Relaxed structures from a DFT study of cleavage through a sheet of Pb on Al sites in the (111) plane of Al (Fm-3m); 3.63 Pb per nm² or 1 per 4 primitive cells of the plane, neutral cell, cut between atomic planes 2.30 Å apart

They can include metastable forms, forms that only their symmetry keeps from distorting, and reference structures, such as a clean host or a free molecule. Many lattices were held, and may come from another functional. Learned potentials proposed many of the starting structures, and made any amorphous part.

A slab (27 Al and 1 Pb atoms), relaxed in r2SCAN with the first 4 atoms held:
28
Lattice="5.6401 0 0 2.82 4.8844 0 0 0 26.3" pbc="T T F"
Al 1.409 0.815 13.158
Al 4.229 0.815 13.158
Al 2.819 3.257 13.158
Al 5.639 3.257 13.158
Al 1.409 0.815 6.221
Al 4.229 0.815 6.204
Al 2.819 3.256 6.204
Al 5.638 3.256 6.204
Al 2.822 1.63 8.535
Al 5.636 1.63 8.535
Al 4.229 4.067 8.535
Al 7.049 4.071 8.524
Al 2.818 0.001 10.842
Al 5.639 0.001 10.842
Al 4.229 2.443 10.85
Al 7.049 2.442 10.842
Al 2.82 1.629 15.465
Al 5.638 1.629 15.465
Al 4.229 4.07 15.465
Al 7.049 4.071 15.522
Al 0.02 0.013 17.778
Al 2.797 0.013 17.778
Al 1.409 2.417 17.778
Al 4.229 2.443 17.774
Al 4.229 0.812 20.062
Al 2.816 3.258 20.062
Al 5.641 3.258 20.062
Pb 1.409 0.815 21.399

A periodic cell of the crystal with a sheet of the guest (Al27Pb), relaxed in r2SCAN with its height free:
{"group": "R-3m", "cell": {"a": 5.64, "c": 49.288}, "sites": [["Al", "6c", 0, 0, 0.1432], ["Al", "6c", 0, 0, 0.2852], ["Al", "6c", 0, 0, 0.4306], ["Al", "9e", 0, 0.5, 0], ["Al", "18h", 0.0008, 0.5004, 0.8565], ["Al", "18h", 0.002, 0.501, 0.4299], ["Al", "18h", 0.0074, 0.5037, 0.2825], ["Pb", "3a", 0, 0, 0]]}
